Relaxed point defects in V4GaC3 (P63/mmc)

Each is one defect in a periodic cell, named by the atoms that it adds and removes. Nearby atoms may have rearranged, and its site needn't be the most stable one. Unless it was free, the lattice is the bulk crystal's, which may come from another functional.

One interstitial Co atom (C42CoGa14V56, net moment 0.4 μB), relaxed in r2SCAN with the lattice free:
113
Lattice="7.2999 -2.5245 0 1.4513 -7.5986 0 0 0 -22.5182" pbc="T T T"
C 4.37 -7.599 -22.496
C 7.288 -7.599 -22.498
C 2.911 -5.069 -22.498
C 5.833 -5.065 -22.499
C 1.45 -2.536 -22.495
C 4.373 -2.534 -22.496
C 7.296 -2.529 -22.5
V 5.828 -8.443 -21.265
V 1.449 -5.916 -21.272
V 4.371 -5.913 -21.27
V 7.292 -5.907 -21.267
V 2.912 -3.379 -21.267
V 5.833 -3.376 -21.269
V 1.456 -0.847 -21.267
C 7.288 -9.286 -20.058
C 2.909 -6.758 -20.058
C 5.831 -6.754 -20.057
C 1.452 -4.227 -20.058
C 4.373 -4.223 -20.057
C 7.294 -4.219 -20.057
C 2.915 -1.691 -20.056
V 4.369 -7.6 -19.007
V 7.291 -7.598 -19.008
V 2.911 -5.069 -19.008
V 5.833 -5.065 -19.008
V 1.454 -2.538 -19.007
V 4.375 -2.534 -19.007
V 7.296 -2.53 -19.008
Ga 5.831 -8.444 -16.894
Ga 1.451 -5.916 -16.894
Ga 4.372 -5.912 -16.894
Ga 7.293 -5.91 -16.894
Ga 2.915 -3.382 -16.894
Ga 5.837 -3.378 -16.894
Ga 1.457 -0.849 -16.894
V 4.369 -7.6 -14.782
V 7.291 -7.598 -14.781
V 2.911 -5.069 -14.781
V 5.833 -5.065 -14.781
V 1.454 -2.538 -14.782
V 4.375 -2.534 -14.782
V 7.296 -2.53 -14.781
C 7.288 -9.286 -13.731
C 2.909 -6.758 -13.731
C 5.831 -6.754 -13.732
C 1.452 -4.227 -13.731
C 4.373 -4.223 -13.731
C 7.294 -4.219 -13.732
C 2.915 -1.691 -13.733
V 5.828 -8.443 -12.524
V 1.449 -5.916 -12.517
V 4.371 -5.913 -12.519
V 7.292 -5.907 -12.522
V 2.912 -3.379 -12.521
V 5.833 -3.376 -12.52
V 1.456 -0.847 -12.522
C 4.37 -7.599 -11.293
C 7.288 -7.599 -11.291
C 2.911 -5.069 -11.291
C 5.833 -5.065 -11.289
C 1.45 -2.536 -11.294
C 4.373 -2.534 -11.293
C 7.296 -2.529 -11.289
V 7.28 -9.29 -10.052
V 5.834 -6.754 -10.06
V 1.448 -4.226 -10.054
V 4.37 -4.23 -10.063
V 7.291 -4.211 -10.066
V 2.913 -1.681 -10.071
V 2.912 -6.76 -10.05
C 2.901 -3.395 -8.864
C 1.46 -0.831 -8.852
C 5.834 -8.457 -8.838
C 1.447 -5.922 -8.846
C 4.38 -5.904 -8.844
C 7.305 -5.91 -8.84
C 5.826 -3.374 -8.845
V 4.386 -7.593 -7.805
V 7.303 -7.609 -7.793
V 2.909 -5.084 -7.78
V 5.851 -5.055 -7.794
V 4.321 -2.561 -7.81
V 1.459 -2.496 -7.828
V 7.292 -2.53 -7.778
Co 8.302 -8.143 -5.635
Ga 2.953 -6.89 -5.635
Ga 6.121 -6.785 -5.635
Ga 4.431 -4.617 -5.635
Ga 7.392 -4.298 -5.635
Ga 2.018 -3.676 -5.635
Ga 5.617 -2.355 -5.635
Ga 3.081 -1.432 -5.635
V 4.386 -7.593 -3.466
V 7.303 -7.609 -3.478
V 2.909 -5.084 -3.491
V 5.851 -5.055 -3.477
V 4.321 -2.561 -3.461
V 7.292 -2.53 -3.493
V 1.459 -2.496 -3.443
C 5.834 -8.457 -2.433
C 1.447 -5.922 -2.424
C 4.38 -5.904 -2.427
C 7.305 -5.91 -2.431
C 2.901 -3.395 -2.407
C 5.826 -3.374 -2.425
C 1.46 -0.831 -2.418
V 7.28 -9.29 -1.219
V 2.912 -6.76 -1.221
V 5.834 -6.754 -1.211
V 1.448 -4.226 -1.216
V 4.37 -4.23 -1.208
V 7.291 -4.211 -1.205
V 2.913 -1.681 -1.2
